Relaxed structures: Fm-3m NaCl(110) on F-43m SiC(110)

2 cells of NaCl(110) on 3 of SiC(110), with [001] along [1-1-2]; the film is strained by −4.0% and −4.0% in the plane and +3.5% along its normal. The learned potential PET-MAD placed the film on the substrate, for up to three pairs of terminations. DFT then relaxed up to 6 Å on each side of the interface, with the rest of the substrate held and the rest of the film rigid, and the same atoms of each slab alone.

The interface (36 C, 20 Cl, 20 Na and 36 Si atoms), relaxed in r2SCAN+rVV10:
112
Lattice="3.0762 4.3503 0 -6.1523 4.3503 0 0 0 51.2" pbc="T T F"
C -0.002 1.129 6.877
C -3.079 5.479 6.877
C -0.002 5.479 6.877
Si -1.542 1.952 7.115
Si -4.618 6.303 7.115
Si -1.542 6.303 7.115
Si -0.001 0.003 8.346
Si -3.077 4.353 8.346
Si -0.001 4.353 8.346
C -4.616 3.291 8.384
C -1.54 3.291 8.384
C 1.536 3.291 8.384
C -0.002 1.084 9.928
C -3.078 5.435 9.928
C -0.002 5.435 9.928
Si -1.539 2.173 9.955
Si 1.537 2.173 9.955
Si -1.539 6.523 9.955
Si -0.001 0.002 11.469
C -4.616 3.267 11.473
C -1.54 3.267 11.473
C 1.536 3.267 11.473
Si -3.077 4.353 11.469
Si -0.001 4.353 11.469
C 0 1.088 13.008
Si -1.538 2.175 13.008
Si 1.538 2.175 13.008
C -3.076 5.438 13.008
C 0 5.438 13.008
Si -1.538 6.525 13.008
Si 0 0 14.546
C -4.614 3.263 14.546
C -1.538 3.263 14.546
C 1.538 3.263 14.546
Si -3.076 4.35 14.546
Si 0 4.35 14.546
C 0 1.088 16.084
Si -1.538 2.175 16.084
Si 1.538 2.175 16.084
C -3.076 5.438 16.084
C 0 5.438 16.084
Si -1.538 6.525 16.084
Si 0 0 17.622
C -4.614 3.263 17.622
C -1.538 3.263 17.622
C 1.538 3.263 17.622
Si -3.076 4.35 17.622
Si 0 4.35 17.622
C 0.002 1.092 19.165
Si -1.537 2.177 19.159
C -3.074 5.439 19.17
C 0 5.442 19.157
Si -4.61 6.529 19.165
Si -1.539 6.531 19.165
C -1.538 3.252 20.695
C 1.545 3.261 20.702
Si -3.074 4.346 20.706
Si -0.001 4.339 20.673
Si -6.145 4.35 20.698
C -1.536 7.609 20.702
C -0.007 5.467 22.238
C 0.016 1.113 22.259
Si -1.53 2.168 22.268
C -3.071 5.456 22.279
Si -4.6 6.532 22.279
Si -1.546 6.543 22.28
Si -0.006 4.116 23.483
Si -3.057 8.583 23.645
C -1.538 3.266 23.745
C 1.554 3.315 23.748
Si -3.07 4.198 23.657
C -4.615 3.283 23.772
Na -0.767 6.479 25.794
Cl -0.112 1.019 25.865
Cl -2.928 4.893 25.897
Na 1.724 2.994 26.113
Na -1.319 2.701 27.956
Cl 0.167 4.896 27.958
Na -4.477 4.883 28.169
Cl -2.884 7.078 28.319
Cl 0.161 1.687 30.108
Cl -2.858 3.766 30.087
Na 1.697 3.865 30.127
Na -1.315 5.936 30.121
Na -1.347 2.728 32.16
Na -4.423 4.903 32.16
Cl 0.191 4.903 32.16
Cl -2.885 7.078 32.16
Cl 0.191 1.64 34.191
Cl -2.885 3.815 34.191
Na 1.729 3.815 34.191
Na -1.347 5.99 34.191
Na -1.347 2.728 36.222
Na -4.423 4.903 36.222
Cl 0.191 4.903 36.222
Cl -2.885 7.078 36.222
Cl 0.191 1.64 38.253
Cl -2.885 3.815 38.253
Na 1.729 3.815 38.253
Na -1.347 5.99 38.253
Na -1.351 2.729 40.247
Na -4.427 4.905 40.247
Cl 0.192 4.902 40.304
Cl -2.884 7.077 40.304
Cl 0.188 1.642 42.27
Cl -2.888 3.817 42.27
Na 1.729 3.814 42.383
Na -1.347 5.989 42.383
Na -1.353 2.729 44.173
Na -4.429 4.904 44.173
Cl 0.19 4.902 44.389
Cl -2.886 7.077 44.389

The strained slab of Fm-3m NaCl(110) alone (20 Cl and 20 Na atoms), relaxed in r2SCAN+rVV10:
40
Lattice="3.0762 4.3503 0 -6.1523 4.3503 0 0 0 32" pbc="T T F"
Cl 0.252 1.652 6.819
Cl -2.824 3.827 6.819
Na 1.788 3.828 7.033
Na -1.289 6.003 7.033
Na -1.286 2.74 8.823
Na -4.362 4.916 8.823
Cl 0.251 4.916 8.936
Cl -2.825 7.091 8.936
Cl 0.254 1.652 10.904
Cl -2.822 3.827 10.904
Na 1.79 3.829 10.957
Na -1.286 6.004 10.957
Na -1.284 2.74 12.953
Na -4.36 4.915 12.953
Cl 0.254 4.915 12.953
Cl -2.822 7.09 12.953
Cl 0.254 1.652 14.984
Cl -2.822 3.828 14.984
Na 1.792 3.828 14.984
Na -1.284 6.003 14.984
Na -1.284 2.74 17.015
Na -4.36 4.915 17.015
Cl 0.254 4.915 17.015
Cl -2.822 7.09 17.015
Cl 0.254 1.652 19.046
Cl -2.822 3.828 19.046
Na 1.792 3.828 19.046
Na -1.284 6.003 19.046
Na -1.287 2.742 21.04
Na -4.363 4.917 21.04
Cl 0.256 4.915 21.096
Cl -2.821 7.09 21.096
Cl 0.252 1.654 23.063
Cl -2.824 3.83 23.063
Na 1.793 3.827 23.176
Na -1.284 6.002 23.176
Na -1.289 2.741 24.965
Na -4.365 4.917 24.965
Cl 0.254 4.914 25.181
Cl -2.822 7.09 25.181
